Relaxed structures from a DFT study of randomly placed Co vacancies in CoSi (P213); 3.1 per 100 lattice sites, or 6% of the Co sites

They can include metastable forms, forms that only their symmetry keeps from distorting, and reference structures, such as a clean host or a free molecule. Many lattices were held, and may come from another functional. Learned potentials proposed many of the starting structures, and made any amorphous part.

A periodic cell (90 Co and 96 Si atoms), relaxed in PBEsol with the lattice free:
186
Lattice="0.0018 -8.7436 -8.7446 -0.0058 -8.7445 8.7454 -13.1162 -0.003 0.0058" pbc="T T T"
Co -8.11 -8.103 -8.094
Si -1.499 -8.045 -7.252
Co -5 -10.288 -7.19
Co -0.644 -10.285 -7.198
Si -10.247 -8.048 -7.233
Si -5.874 -8.04 -7.22
Si -12.435 -11.614 -5.867
Co -11.57 -9.38 -5.906
Co -7.186 -9.386 -5.912
Co -2.795 -9.33 -5.916
Si -8.057 -7.251 -5.857
Si -12.411 -7.236 -5.862
Si -3.651 -7.2 -5.823
Si -9.428 -9.429 -5.055
Si -5.048 -9.425 -5.056
Si -0.692 -9.433 -5.055
Co -10.289 -11.562 -5.008
Co -5.914 -11.571 -5.008
Co -1.558 -11.568 -5.014
Co -10.28 -7.189 -4.99
Co -5.961 -7.152 -4.992
Si -0.722 -5.114 -5.023
Co -12.517 -8.104 -3.751
Co -12.482 -12.475 -3.724
Co -8.106 -12.474 -3.728
Co -3.737 -12.476 -3.726
Si -11.613 -10.254 -3.667
Si -7.236 -10.248 -3.678
Si -2.869 -10.237 -3.689
Co -8.113 -8.128 -3.717
Co -3.722 -8.092 -3.748
Si -11.626 -5.869 -3.701
Si -2.821 -5.927 -3.739
Si -7.29 -5.842 -3.703
Si -10.247 -12.425 -2.871
Si -5.87 -12.429 -2.863
Si -1.501 -12.422 -2.861
Si -10.243 -8.066 -2.854
Si -5.872 -8.048 -2.853
Si -1.535 -8.021 -2.942
Si -10.214 -3.711 -2.894
Si -5.87 -3.698 -2.898
Si -1.501 -3.687 -2.872
Co -9.393 -14.663 -2.817
Co -9.384 -10.323 -2.772
Co -4.996 -10.282 -2.813
Co -0.647 -10.289 -2.819
Co -0.646 -5.95 -2.814
Co -9.373 -5.898 -2.837
Co -4.996 -5.929 -2.826
Co -2.804 -9.323 -1.552
Co -11.578 -5.014 -1.557
Co -7.199 -4.985 -1.589
Co -2.802 -5.039 -1.557
Si -8.065 -15.973 -1.478
Si -3.691 -15.979 -1.49
Co -7.194 -13.751 -1.539
Co -11.543 -13.707 -1.539
Co -2.824 -13.749 -1.539
Si -12.396 -11.58 -1.453
Si -8.047 -11.619 -1.49
Si -3.691 -11.606 -1.477
Co -11.558 -9.399 -1.534
Co -7.194 -9.388 -1.537
Si -12.439 -7.246 -1.491
Si -8.063 -7.248 -1.496
Si -3.643 -7.207 -1.457
Si -12.438 -2.885 -1.505
Si -8.062 -2.881 -1.495
Si -3.692 -2.878 -1.515
Si -9.433 -13.81 -0.669
Si -5.059 -13.8 -0.674
Si -0.684 -13.79 -0.688
Si -5.054 -9.433 -0.67
Si -0.713 -9.406 -0.7
Si -9.431 -5.051 -0.693
Si -5.056 -5.064 -0.69
Si -0.727 -5.116 -0.654
Si -9.432 -0.686 -0.681
Co -10.306 -15.936 -0.628
Co -5.928 -15.929 -0.622
Co -1.547 -15.929 -0.642
Co -5.919 -11.574 -0.6
Co -1.562 -11.557 -0.63
Si -9.466 -9.486 -0.644
Co -10.294 -7.197 -0.634
Co -5.922 -7.191 -0.623
Co -10.3 -2.825 -0.635
Co -5.921 -2.83 -0.645
Co -1.557 -2.82 -0.645
Co -12.482 -16.841 0.643
Co -12.474 -12.47 0.636
Co -8.138 -12.49 0.63
Si -11.552 -10.31 0.633
Co -12.524 -8.129 0.61
Co -8.114 -8.112 0.639
Co -3.714 -8.109 0.649
Si -2.805 -5.938 0.622
Co -3.729 -3.752 0.624
Co -12.492 -3.738 0.639
Co -8.101 -3.743 0.643
Co -3.747 -16.837 0.65
Si -11.611 -14.601 0.689
Si -2.869 -14.618 0.706
Co -3.751 -12.486 0.658
Si -7.258 -10.257 0.69
Si -2.841 -10.194 0.729
Si -11.638 -5.885 0.676
Si -7.241 -5.88 0.695
Si -11.62 -1.502 0.69
Si -7.242 -1.502 0.687
Si -2.879 -1.501 0.685
Si -7.216 -14.577 0.752
Si -10.272 -12.405 1.461
Si -1.516 -12.418 1.511
Co -9.386 -10.323 1.538
Co -0.653 -10.279 1.549
Si -10.247 -8.063 1.503
Si -5.867 -8.067 1.514
Si -1.565 -8.086 1.547
Co -0.658 -5.955 1.53
Co -9.386 -5.923 1.547
Co -4.987 -5.93 1.542
Si -10.251 -3.692 1.498
Si -5.862 -3.697 1.499
Si -1.509 -3.685 1.493
Co -9.345 -14.658 1.604
Co -0.637 -14.677 1.594
Co -5.035 -14.648 1.586
Si -5.944 -12.481 1.571
Co -4.978 -10.298 1.585
Co -9.382 -1.55 1.553
Co -2.811 -13.769 2.844
Co -11.554 -13.746 2.827
Co -11.556 -9.401 2.798
Co -7.209 -9.393 2.817
Si -3.649 -7.283 2.844
Co -11.581 -5.014 2.818
Co -7.196 -5.013 2.827
Co -2.811 -5.018 2.81
Si -8.052 -11.739 2.878
Si -12.449 -11.621 2.882
Si -3.68 -11.61 2.869
Si -12.427 -7.259 2.858
Si -8.065 -7.249 2.874
Si -8.055 -2.874 2.873
Si -3.691 -2.883 2.867
Si -0.734 -9.392 3.632
Si -5.146 -13.759 3.668
Si -9.37 -13.744 3.736
Co -5.971 -11.577 3.745
Co -1.584 -11.518 3.73
Si -9.417 -9.46 3.694
Si -5.064 -9.423 3.675
Co -10.296 -7.205 3.737
Co -5.926 -7.195 3.735
Co -1.561 -7.21 3.728
Si -9.435 -5.057 3.689
Si -5.042 -5.069 3.68
Si -0.686 -5.054 3.685
Co -10.27 -11.59 3.754
Co -12.507 -12.487 5.001
Co -3.729 -12.492 4.994
Si -11.623 -10.252 5.045
Co -12.482 -8.115 4.999
Co -8.119 -8.1 5.02
Co -3.736 -8.132 4.971
Si -7.257 -10.238 5.053
Si -2.88 -10.236 5.061
Si -11.622 -5.876 5.058
Si -7.249 -5.87 5.062
Si -2.876 -5.873 5.057
Co -9.359 -10.339 5.919
Co -5.021 -10.288 5.91
Co -0.641 -10.287 5.912
Si -10.254 -8.063 5.873
Si -5.883 -8.056 5.879
Si -1.508 -8.067 5.859
Co -5.009 -5.93 5.925
Co -0.633 -5.922 5.918
Co -11.567 -9.388 7.191
Co -7.211 -9.378 7.2
Co -2.839 -9.371 7.198
Si -12.437 -7.25 7.243
Si -5.071 -9.424 8.062
Si -0.693 -9.425 8.056

A periodic cell (90 Co and 96 Si atoms), relaxed in PBEsol with the lattice free:
186
Lattice="4.371 -8.7412 4.3746 13.1182 4.3714 -0.0035 -0.002 4.3669 13.1182" pbc="T T T"
Co 4.984 0.638 0.636
Si 10.246 2.871 0.691
Co 3.739 -1.591 1.535
Si 2.857 0.698 1.507
Si 7.231 0.685 1.496
Si 11.618 0.689 1.501
Co 8.102 2.822 1.548
Co 12.495 2.826 1.545
Co 1.553 -0.628 2.824
Co 5.902 -0.634 2.82
Co 10.291 -0.638 2.82
Co 14.677 -0.623 2.801
Co 10.3 3.747 2.828
Si 5.05 -2.864 2.884
Si 9.423 -2.867 2.865
Si 5.048 1.506 2.874
Si 9.425 1.503 2.877
Si 13.817 1.508 2.861
Si 8.053 -5.054 3.681
Si 3.692 -5.03 3.652
Co 2.828 -2.808 3.745
Co 7.19 -2.82 3.73
Co 11.568 -2.821 3.728
Co 15.95 -2.81 3.714
Si 3.683 -0.675 3.699
Si 8.053 -0.68 3.678
Si 12.435 -0.679 3.678
Co 7.186 1.539 3.745
Co 11.572 1.556 3.731
Si 8.061 3.679 3.694
Si 12.438 3.703 3.691
Co 2.819 1.559 3.759
Co 5.014 -8.111 5.01
Co 5.015 -3.736 5.016
Co 9.371 -3.725 5.011
Co 13.759 -3.728 5.009
Si 14.62 -1.498 5.043
Co 5.015 0.631 5.035
Co 9.371 0.633 5.015
Co 13.759 0.641 5.002
Co 0.621 0.677 5.045
Si 5.869 -5.871 5.06
Si 10.238 -5.868 5.054
Si 1.498 -1.488 5.057
Si 5.902 -1.462 5.103
Si 10.245 -1.5 5.055
Si 5.881 2.877 5.058
Si 10.254 2.879 5.061
Co 3.733 -5.92 5.908
Co 8.1 -5.913 5.924
Si 2.873 -3.686 5.869
Si 7.231 -3.676 5.882
Si 11.613 -3.685 5.874
Si 15.994 -3.684 5.869
Co 8.083 -1.538 5.935
Co 12.48 -1.548 5.917
Si 7.187 0.627 5.929
Si 2.877 0.692 5.895
Si 11.617 0.685 5.869
Co 3.727 2.83 5.938
Co 8.107 2.809 5.93
Co 12.488 2.828 5.922
Si 11.638 5.121 5.906
Co 3.775 -1.542 5.955
Co 5.918 -5.008 7.21
Co 10.289 -5.006 7.2
Si 13.806 -2.86 7.25
Co 1.55 -0.63 7.199
Co 10.298 -0.643 7.196
Co 14.663 -0.635 7.186
Si 5.091 1.458 7.214
Si 9.44 1.496 7.238
Si 13.808 1.498 7.24
Si 0.633 1.571 7.208
Co 5.929 3.735 7.193
Co 10.314 3.732 7.202
Si 5.05 -7.222 7.273
Si 5.064 -2.87 7.252
Si 9.417 -2.868 7.252
Si 8.011 -0.659 8.025
Si 3.645 3.708 8.018
Si 3.69 -5.056 8.052
Si 8.049 -5.055 8.069
Co 2.827 -2.834 8.116
Co 7.157 -2.788 8.118
Co 11.567 -2.822 8.122
Co 15.946 -2.783 8.149
Si 3.677 -0.692 8.058
Si 12.441 -0.691 8.069
Co 7.183 1.524 8.096
Co 11.585 1.541 8.115
Co 2.786 1.595 8.098
Si 8.068 3.686 8.059
Si 12.451 3.683 8.063
Co 11.568 5.958 8.094
Co 5.005 0.603 9.329
Co 4.988 -3.782 9.405
Co 9.352 -3.737 9.387
Co 13.756 -3.73 9.384
Si 5.871 -1.496 9.43
Si 10.219 -1.505 9.417
Co 9.382 0.635 9.375
Co 13.792 0.62 9.411
Si 1.493 2.86 9.444
Si 5.856 2.857 9.42
Si 10.256 2.867 9.429
Si 14.646 2.87 9.442
Co 9.398 5.009 9.384
Co 13.759 5.01 9.375
Si 14.648 -1.464 9.462
Si 5.859 -5.856 9.558
Si 11.618 -3.686 10.247
Si 2.879 0.682 10.236
Si 7.232 0.677 10.239
Si 7.24 5.05 10.242
Si 7.174 -3.755 10.3
Co 3.75 -1.559 10.308
Co 8.083 -1.562 10.303
Co 12.521 -1.545 10.322
Si 15.973 0.607 10.303
Si 11.632 0.673 10.252
Co 3.731 2.774 10.332
Co 8.101 2.812 10.289
Co 12.51 2.814 10.299
Si 11.637 5.05 10.263
Co 12.479 7.187 10.311
Si 5.09 -2.947 11.579
Si 9.425 -2.876 11.611
Si 13.827 -2.871 11.613
Co 5.899 -0.626 11.588
Co 10.283 -0.646 11.557
Si 9.433 1.498 11.605
Si 13.845 1.452 11.59
Co 1.562 3.716 11.588
Co 5.908 3.723 11.563
Co 10.297 3.726 11.565
Co 14.725 3.775 11.577
Si 9.431 5.87 11.613
Si 5.027 1.455 11.65
Si 13.86 5.901 11.655
Si 8.041 -0.683 12.435
Si 12.423 -0.683 12.425
Si 16.769 -0.705 12.358
Si 8.051 3.682 12.425
Si 12.454 3.68 12.424
Si 12.427 8.058 12.439
Co 7.173 -2.851 12.467
Co 11.571 -2.824 12.474
Si 3.746 -0.64 12.474
Co 7.15 1.54 12.5
Co 11.572 1.548 12.475
Co 15.939 1.518 12.459
Si 3.648 3.613 12.469
Co 7.186 5.913 12.472
Co 11.571 5.916 12.485
Co 5.002 -3.784 13.712
Co 9.371 -3.75 13.75
Co 9.381 0.639 13.742
Co 13.762 0.609 13.708
Co 13.776 5.016 13.739
Si 5.843 -1.484 13.77
Si 10.24 -1.506 13.794
Si 14.63 -1.496 13.809
Si 1.56 2.81 13.762
Si 5.843 2.866 13.793
Si 10.245 2.871 13.796
Si 14.628 2.868 13.779
Co 9.376 5.007 13.751
Si 2.891 0.693 14.495
Si 7.227 -3.704 14.605
Co 3.748 -1.534 14.628
Si 7.241 0.679 14.607
Si 11.617 0.683 14.616
Si 15.988 0.668 14.597
Co 8.099 -1.562 14.651
Co 12.479 -1.545 14.66
Co 8.092 2.819 14.652
Co 12.491 2.819 14.656
Co 5.91 -0.61 15.893
Co 10.282 -0.643 15.935
Co 14.66 -0.632 15.947
Si 5.05 -2.864 15.981
Si 9.407 -2.889 15.986
Si 13.806 1.506 15.984
Co 7.177 -2.817 16.847
Si 12.425 -0.686 16.805

A periodic cell (90 Co and 96 Si atoms), relaxed in PBEsol with the lattice free:
186
Lattice="-0.0021 -8.7413 -8.7412 -0.005 -8.7436 8.7435 -13.1183 -4.3764 0.0028" pbc="T T T"
Co -12.496 -12.471 -8.096
Si -2.863 -10.245 -8.057
Si -10.247 -12.433 -7.245
Co -9.337 -10.307 -7.158
Co -5.031 -10.288 -7.181
Co -0.605 -10.331 -7.197
Si -1.518 -8.043 -7.239
Co -11.56 -13.745 -5.909
Co -7.206 -13.73 -5.89
Si -12.446 -11.616 -5.868
Si -3.681 -11.616 -5.887
Co -2.808 -9.384 -5.924
Si -3.677 -7.246 -5.873
Si -8.086 -11.65 -5.791
Si -5.067 -13.794 -5.052
Si -9.425 -9.443 -5.054
Si -5.099 -9.396 -5.099
Si -0.686 -9.43 -5.056
Si -9.375 -13.742 -4.994
Co -10.278 -11.579 -4.996
Co -1.547 -11.571 -5.013
Co -5.978 -11.528 -4.985
Co -5.945 -7.214 -5.024
Co -1.577 -7.148 -5.009
Co -8.123 -8.123 -3.775
Co -12.478 -16.86 -3.723
Si -11.627 -14.62 -3.687
Si -7.284 -14.568 -3.713
Si -2.878 -14.614 -3.694
Co -12.495 -12.477 -3.741
Co -3.742 -12.469 -3.748
Si -11.621 -10.248 -3.693
Si -7.262 -10.233 -3.693
Si -2.88 -10.238 -3.697
Co -12.475 -8.113 -3.748
Co -3.737 -8.096 -3.74
Si -2.868 -5.862 -3.674
Si -10.249 -16.806 -2.862
Si -10.204 -12.459 -2.903
Si -5.863 -12.427 -2.876
Si -1.502 -12.43 -2.873
Si -10.253 -8.054 -2.866
Si -5.89 -8.056 -2.881
Si -1.499 -8.05 -2.863
Si -1.503 -3.699 -2.891
Co -5.017 -14.663 -2.823
Co -0.636 -14.674 -2.829
Co -9.374 -14.643 -2.833
Co -9.367 -10.327 -2.817
Co -5.018 -10.28 -2.834
Co -0.644 -10.294 -2.82
Co -9.337 -5.932 -2.789
Co -5.04 -5.91 -2.816
Co -0.627 -5.907 -2.814
Co -11.573 -13.753 -1.555
Co -7.203 -13.72 -1.591
Co -2.831 -13.747 -1.555
Co -2.826 -9.38 -1.553
Co -11.572 -18.126 -1.541
Co -7.2 -18.116 -1.542
Si -12.436 -15.98 -1.478
Si -8.064 -15.979 -1.5
Si -3.695 -15.978 -1.486
Si -12.429 -11.624 -1.507
Si -8.07 -11.62 -1.485
Si -3.694 -11.613 -1.507
Co -11.57 -9.371 -1.536
Co -7.208 -9.38 -1.543
Si -12.464 -7.285 -1.459
Si -8.049 -7.242 -1.5
Si -3.684 -7.231 -1.503
Co -2.813 -4.995 -1.543
Si -3.685 -2.868 -1.504
Si -9.421 -18.184 -0.677
Si -5.066 -18.165 -0.688
Si -9.434 -13.788 -0.697
Si -5.06 -13.812 -0.674
Si -0.693 -13.793 -0.689
Si -9.449 -9.428 -0.669
Si -5.06 -9.431 -0.691
Si -0.688 -9.436 -0.675
Si -9.433 -5.058 -0.692
Si -5.108 -5.02 -0.725
Co -10.286 -15.934 -0.63
Co -5.94 -15.932 -0.611
Co -1.558 -15.933 -0.633
Co -10.31 -11.574 -0.62
Co -5.919 -11.577 -0.63
Co -1.563 -11.57 -0.615
Co -10.338 -7.193 -0.609
Co -1.535 -7.182 -0.626
Co -5.949 -7.149 -0.648
Si -0.623 -5 -0.631
Co -5.941 -2.836 -0.646
Co -1.523 -2.836 -0.627
Co -12.492 -16.861 0.649
Co -3.758 -16.857 0.647
Co -8.122 -12.493 0.649
Co -8.101 -8.1 0.629
Co -3.747 -8.101 0.627
Co -8.102 -3.763 0.596
Co -3.745 -3.727 0.626
Si -11.62 -18.988 0.684
Si -7.225 -18.965 0.749
Co -8.108 -16.864 0.67
Si -11.593 -14.586 0.734
Si -7.249 -14.614 0.689
Si -2.853 -14.583 0.731
Co -12.477 -12.498 0.659
Co -3.734 -12.496 0.66
Si -7.255 -10.254 0.688
Si -11.652 -10.194 0.655
Si -2.876 -10.24 0.683
Si -11.616 -5.865 0.694
Si -7.241 -5.86 0.688
Si -2.884 -5.866 0.672
Si -10.246 -16.802 1.514
Si -5.866 -12.439 1.514
Co -5.011 -10.298 1.548
Si -10.235 -8.052 1.501
Si -5.871 -8.06 1.501
Si -1.493 -8.065 1.506
Co -0.616 -5.9 1.533
Si -5.891 -3.677 1.499
Si -1.449 -3.721 1.46
Si -5.942 -16.864 1.56
Co -9.408 -14.655 1.566
Co -4.981 -14.677 1.587
Co -0.666 -14.65 1.56
Si -10.317 -12.484 1.556
Si -1.568 -12.488 1.555
Co -9.396 -10.307 1.554
Co -0.605 -10.304 1.582
Co -9.372 -5.908 1.555
Co -5.021 -5.91 1.552
Co -11.559 -18.144 2.82
Co -7.204 -13.755 2.816
Si -12.394 -11.659 2.836
Si -3.662 -11.666 2.844
Co -11.565 -9.353 2.784
Co -7.198 -9.384 2.819
Co -2.831 -9.385 2.817
Co -2.823 -5.008 2.811
Si -12.422 -16 2.865
Si -8.038 -16.023 2.851
Si -8.06 -11.618 2.866
Si -12.423 -7.249 2.883
Si -8.064 -7.247 2.871
Si -3.691 -7.241 2.868
Si -0.737 -13.767 3.646
Co -10.32 -15.896 3.744
Si -9.474 -13.778 3.652
Si -5.07 -13.799 3.678
Co -10.305 -11.587 3.729
Co -1.57 -11.588 3.716
Si -9.433 -9.432 3.688
Si -5.056 -9.445 3.689
Si -0.694 -9.429 3.676
Co -10.283 -7.186 3.743
Co -5.929 -7.195 3.734
Co -1.546 -7.191 3.722
Si -0.67 -5.058 3.668
Co -5.934 -11.578 3.751
Co -12.476 -12.515 4.966
Co -8.107 -12.497 5.028
Co -3.75 -12.512 4.976
Co -8.116 -8.108 5.012
Co -3.741 -8.107 5.011
Si -11.627 -14.623 5.069
Si -7.228 -14.578 5.084
Si -11.618 -10.259 5.058
Si -2.885 -10.253 5.052
Si -7.244 -10.242 5.059
Si -5.943 -12.487 5.933
Si -10.245 -12.448 5.87
Co -9.383 -10.303 5.918
Co -5.02 -10.317 5.923
Co -0.645 -10.3 5.911
Si -5.885 -8.05 5.871
Si -1.506 -8.06 5.869
Co -11.581 -13.757 7.194
Si -8.028 -11.65 7.22
Si -12.439 -11.619 7.245
Co -2.823 -9.386 7.195
Co -10.297 -11.568 8.11
Si -0.686 -9.437 8.062
